Relaxed point defects in Nb2V2C3 (C2/m)

Each is one defect in a periodic cell, named by the atoms that it adds and removes. Nearby atoms may have rearranged, and its site needn't be the most stable one. Unless it was free, the lattice is the bulk crystal's, which may come from another functional.

One interstitial He atom (C27HeNb18V18), relaxed in r2SCAN with the lattice free:
64
Lattice="0 9.241 0 6.6752 -4.6205 -5.0358 -8.9069 0 -5.0151" pbc="T T T"
C 0.005 -3.078 -8.779
C 0.005 -0.003 -8.779
C 0.011 3.08 -8.783
V -1.217 -1.54 -8.308
V -1.213 1.539 -8.312
V -1.213 4.621 -8.312
He 2.003 3.08 -7.46
V 0.473 -3.081 -6.793
V -4.715 -1.54 -6.79
V 0.473 0 -6.793
V -4.729 1.546 -6.793
V 0.406 3.08 -6.763
V -4.729 4.615 -6.793
C -0.752 -1.54 -6.33
C -5.96 -0.001 -6.333
C -0.774 1.526 -6.319
C -5.962 3.08 -6.315
C -0.774 4.635 -6.319
C -5.96 6.162 -6.333
Nb 2.915 -1.54 -5.753
Nb -2.289 -0.004 -5.758
Nb -2.289 6.165 -5.758
Nb -7.5 7.701 -5.756
Nb -7.494 1.545 -5.747
Nb 2.928 1.51 -5.679
Nb -2.304 3.08 -5.734
Nb -7.494 4.616 -5.747
Nb 2.928 4.651 -5.679
C 1.48 -3.079 -5.03
C 1.48 -0.001 -5.03
C -3.709 1.543 -5.038
C 1.489 3.08 -5.037
C -3.709 4.617 -5.038
C -3.721 7.701 -4.994
Nb -5.162 0.032 -4.39
Nb -5.162 6.129 -4.39
Nb 5.263 -3.078 -4.32
Nb 0.072 -1.54 -4.327
Nb 5.263 -0.002 -4.32
Nb 0.052 1.544 -4.314
Nb -5.143 3.08 -4.315
Nb 5.253 3.08 -4.336
Nb 0.052 4.617 -4.314
C -1.451 0.014 -3.751
C -1.451 6.147 -3.751
C 3.73 -1.54 -3.747
C 3.731 1.539 -3.736
C -1.483 3.08 -3.738
C 3.731 4.622 -3.736
V 2.497 -0.011 -3.275
V -2.709 1.536 -3.273
V 2.494 3.08 -3.27
V -2.709 4.625 -3.273
V 2.497 6.171 -3.275
V -2.602 7.701 -3.313
V -1.021 0.004 -1.757
V -1.019 3.08 -1.76
V -1.021 6.156 -1.757
C -2.24 1.545 -1.288
C -2.24 4.615 -1.288
C -2.269 7.701 -1.307
C -0.002 0.001 -0.009
C -0.001 3.08 -0.009
C -0.002 6.159 -0.009

One interstitial N atom (C30NNb20V20), relaxed in r2SCAN with the lattice free:
71
Lattice="-3.7403 -7.6984 -5.0755 3.7403 -7.6984 5.0755 -10.3201 0 -0.0963" pbc="T T T"
C -3.753 -7.701 -5.043
Nb -10.344 -7.701 -4.501
C -11.845 -9.242 -3.88
C -11.845 -6.16 -3.88
C -6.72 -7.701 -3.81
V -8.001 -9.16 -3.308
V -2.758 -7.701 -3.303
V -8.001 -6.242 -3.308
N -9.611 -7.701 -2.614
V -11.32 -12.328 -1.868
V -6.195 -10.764 -1.854
V -11.221 -9.16 -1.92
V -11.221 -6.242 -1.92
V -6.195 -4.638 -1.854
V -11.32 -3.074 -1.868
V -6.144 -7.701 -1.829
C -7.408 -12.319 -1.395
C -7.408 -3.083 -1.395
C -2.194 -10.783 -1.324
C -7.377 -9.242 -1.347
C -2.182 -7.701 -1.322
C -7.377 -6.16 -1.347
C -2.194 -4.619 -1.324
Nb -8.925 -13.863 -0.799
Nb -3.709 -9.246 -0.775
Nb -3.709 -6.156 -0.775
Nb -8.925 -1.539 -0.799
Nb -3.749 -12.328 -0.719
Nb -8.895 -10.795 -0.733
Nb -8.877 -7.701 -0.727
Nb -8.895 -4.607 -0.733
Nb -3.749 -3.074 -0.719
C -5.184 -13.856 -0.089
C -5.152 -10.775 -0.081
C -5.149 -7.701 -0.088
C -5.152 -4.627 -0.081
C -5.184 -1.546 -0.089
C -0.009 -12.326 0.025
C 0.023 -9.244 0.033
C 0.023 -6.158 0.033
C -0.009 -3.076 0.025
Nb -6.587 -12.306 0.581
Nb -6.557 -9.238 0.646
Nb -6.557 -6.164 0.646
Nb -6.587 -3.096 0.581
Nb -1.453 -13.854 0.719
Nb -1.412 -10.772 0.663
Nb -1.401 -7.701 0.707
Nb -1.412 -4.63 0.663
Nb -1.453 -1.548 0.719
C -8.074 -10.781 1.242
C -2.927 -9.243 1.237
C -2.927 -6.159 1.237
C -8.074 -4.621 1.242
C -2.968 -12.317 1.268
C -8.029 -7.701 1.313
C -2.968 -3.085 1.268
V -4.162 -10.773 1.716
V -4.153 -7.701 1.677
V -4.162 -4.629 1.716
V 1.033 -12.337 1.797
V 1.038 -9.232 1.807
V 1.038 -6.17 1.807
V 1.033 -3.065 1.797
V -2.459 -9.232 3.212
V -7.588 -7.701 3.246
V -2.459 -6.17 3.212
C -3.712 -7.701 3.611
C 1.506 -9.243 3.782
C 1.506 -6.159 3.782
Nb -0.021 -7.701 4.313

One interstitial B atom (BC30Nb20V20), relaxed in r2SCAN with the lattice free:
71
Lattice="-3.7492 -7.7004 -5.0972 3.7492 -7.7005 5.0972 -10.3171 0 -0.1177" pbc="T T T"
C -3.764 -7.703 -5.061
Nb -10.386 -7.703 -4.597
C -11.863 -9.244 -3.927
C -11.863 -6.162 -3.927
C -6.742 -7.703 -3.82
V -8.045 -9.151 -3.316
V -2.769 -7.703 -3.313
V -8.045 -6.255 -3.316
B -9.613 -7.703 -2.641
V -11.181 -9.151 -1.965
V -11.181 -6.255 -1.965
V -11.32 -12.32 -1.895
V -6.191 -10.765 -1.875
V -6.14 -7.703 -1.851
V -6.191 -4.641 -1.875
V -11.32 -3.086 -1.895
C -7.406 -12.321 -1.416
C -7.363 -9.244 -1.355
C -7.363 -6.162 -1.355
C -7.406 -3.085 -1.416
C -2.196 -10.788 -1.336
C -2.168 -7.703 -1.344
C -2.196 -4.618 -1.336
Nb -8.933 -13.86 -0.824
Nb -3.711 -9.254 -0.787
Nb -3.711 -6.152 -0.787
Nb -8.933 -1.546 -0.824
Nb -3.748 -12.333 -0.721
Nb -8.893 -10.79 -0.747
Nb -8.84 -7.703 -0.684
Nb -8.893 -4.616 -0.747
Nb -3.748 -3.073 -0.721
C -5.183 -13.862 -0.116
C -5.152 -10.78 -0.091
C -5.145 -7.703 -0.103
C -5.152 -4.626 -0.091
C -5.183 -1.544 -0.116
C -0.008 -12.327 0.024
C 0.023 -9.245 0.05
C 0.023 -6.162 0.05
C -0.008 -3.079 0.024
Nb -6.585 -12.317 0.562
Nb -6.545 -9.246 0.64
Nb -6.545 -6.16 0.64
Nb -6.585 -3.089 0.562
Nb -1.449 -13.853 0.72
Nb -1.412 -10.773 0.654
Nb -1.406 -7.703 0.673
Nb -1.412 -4.633 0.654
Nb -1.449 -1.553 0.72
C -8.071 -10.786 1.232
C -2.925 -9.246 1.224
C -2.925 -6.16 1.224
C -8.071 -4.62 1.232
C -2.964 -12.319 1.269
C -8.029 -7.703 1.32
C -2.964 -3.087 1.269
V -4.157 -10.787 1.71
V -4.147 -7.703 1.66
V -4.157 -4.619 1.71
V 1.031 -12.342 1.808
V 1.035 -9.246 1.837
V 1.035 -6.16 1.837
V 1.031 -3.064 1.808
V -2.446 -9.246 3.193
V -2.446 -6.16 3.193
V -7.581 -7.703 3.253
C -3.699 -7.703 3.592
C 1.514 -9.246 3.806
C 1.514 -6.16 3.806
Nb -0.005 -7.703 4.357

One interstitial Cl atom (C30ClNb20V20), relaxed in r2SCAN with the lattice free:
71
Lattice="-3.7464 -7.7121 -5.1102 3.7464 -7.7122 5.1102 -10.3794 0 -0.0648" pbc="T T T"
Nb -10.376 -7.689 -4.427
C -11.886 -9.235 -3.852
C -6.695 -7.696 -3.85
C -11.877 -6.128 -3.866
V -7.909 -9.235 -3.38
V -7.902 -6.148 -3.35
V -2.682 -7.659 -3.335
Cl -4.465 -9.231 -2.575
V -11.408 -12.321 -1.865
V -11.408 -6.148 -1.865
V -11.409 -3.075 -1.929
V -6.247 -10.811 -1.816
V -11.401 -9.235 -1.836
V -6.247 -7.659 -1.815
V -6.191 -4.6 -1.805
C -7.423 -9.235 -1.364
C -2.26 -4.612 -1.362
C -7.432 -12.341 -1.35
C -2.235 -10.773 -1.3
C -2.235 -7.696 -1.3
C -7.432 -6.128 -1.35
C -7.426 -3.073 -1.318
Nb -8.959 -13.858 -0.775
Nb -8.933 -10.78 -0.789
Nb -8.933 -7.689 -0.789
Nb -8.959 -4.611 -0.775
Nb -3.798 -3.082 -0.76
Nb -8.97 -1.522 -0.767
Nb -3.749 -12.311 -0.664
Nb -3.749 -6.158 -0.664
Nb -3.662 -9.235 -0.389
C -10.375 -12.325 -0.093
C -10.384 -9.235 -0.108
C -10.375 -6.145 -0.093
C -10.388 -3.068 -0.101
C -5.188 -13.857 -0.012
C -5.175 -10.78 -0.005
C -5.175 -7.689 -0.004
C -5.188 -4.613 -0.012
C -5.179 -1.523 0.003
Nb -1.521 -1.523 0.348
Nb -1.435 -13.87 0.623
Nb -1.435 -4.599 0.624
Nb -6.604 -12.323 0.67
Nb -1.386 -10.794 0.72
Nb -6.593 -9.234 0.662
Nb -1.386 -7.675 0.72
Nb -6.604 -6.146 0.67
Nb -6.63 -3.068 0.684
C -8.137 -10.786 1.213
C -8.137 -7.684 1.213
C -8.131 -4.629 1.245
C -2.924 -12.325 1.322
C -2.924 -6.145 1.322
C -2.949 -3.061 1.26
C -2.839 -9.235 1.484
V 1.024 -9.235 1.711
V 1.007 -12.312 1.765
V -4.154 -10.787 1.824
V -4.154 -7.682 1.824
V 1.007 -6.157 1.765
V -4.155 -4.609 1.759
V 1.064 -3.099 1.775
V -7.663 -7.682 3.181
V -2.444 -6.157 3.305
V -2.461 -9.235 3.359
C 1.402 -9.235 3.586
C 1.486 -6.145 3.748
C -3.68 -7.684 3.792
Nb -0.051 -7.675 4.35
C -6.642 -7.689 5.009

One interstitial O atom (C30Nb20OV20), relaxed in r2SCAN with the lattice free:
71
Lattice="-3.7253 -7.6964 -5.0356 3.7253 -7.6965 5.0355 -10.3822 0 -0.0185" pbc="T T T"
Nb -10.359 -7.699 -4.333
C -11.866 -9.254 -3.768
C -6.662 -7.705 -3.75
C -11.85 -6.158 -3.78
V -7.895 -9.252 -3.292
V -2.733 -7.635 -3.274
V -7.88 -6.158 -3.289
O -4.078 -6.158 -2.698
V -11.416 -12.319 -1.804
V -6.198 -10.785 -1.767
V -11.403 -9.228 -1.799
V -6.238 -7.734 -1.756
V -11.355 -6.158 -1.772
V -6.238 -4.583 -1.756
V -11.403 -3.088 -1.799
C -7.429 -12.314 -1.298
C -2.249 -10.771 -1.316
C -7.43 -9.239 -1.301
C -2.215 -7.694 -1.285
C -7.419 -6.158 -1.303
C -2.215 -4.623 -1.285
C -7.43 -3.078 -1.301
Nb -8.953 -13.855 -0.765
Nb -3.769 -12.313 -0.721
Nb -8.957 -10.78 -0.722
Nb -3.756 -9.241 -0.697
Nb -8.948 -7.699 -0.734
Nb -8.948 -4.617 -0.734
Nb -3.756 -3.075 -0.697
Nb -8.957 -1.537 -0.722
Nb -3.736 -6.158 -0.639
C -10.386 -12.311 -0.061
C -5.184 -13.855 0.009
C -5.19 -10.777 -0.002
C -10.376 -9.24 -0.034
C -5.179 -7.699 -0.023
C -10.379 -6.158 -0.032
C -5.179 -4.617 -0.023
C -10.376 -3.076 -0.034
C -5.19 -1.539 -0.002
Nb -1.448 -13.855 0.612
Nb -6.634 -12.314 0.703
Nb -1.429 -10.771 0.668
Nb -6.605 -9.239 0.708
Nb -1.408 -7.7 0.709
Nb -6.595 -6.158 0.703
Nb -1.408 -4.617 0.709
Nb -6.605 -3.077 0.708
Nb -1.429 -1.546 0.668
C -2.936 -12.307 1.285
C -8.141 -10.759 1.268
C -2.934 -9.233 1.29
C -8.139 -7.7 1.261
C -2.905 -6.158 1.344
C -8.139 -4.617 1.261
C -2.934 -3.083 1.29
V -4.17 -10.761 1.743
V 1.012 -9.237 1.748
V 1.015 -6.158 1.731
V 1.012 -3.08 1.748
V 0.992 -12.377 1.761
V -4.163 -7.693 1.76
V -4.163 -4.623 1.76
V -7.691 -7.693 3.231
V -2.473 -9.228 3.268
V -2.47 -6.158 3.281
C 1.476 -9.242 3.719
C -3.703 -7.699 3.737
C 1.437 -6.158 3.66
Nb -0.044 -7.7 4.314
C -6.661 -7.702 4.974
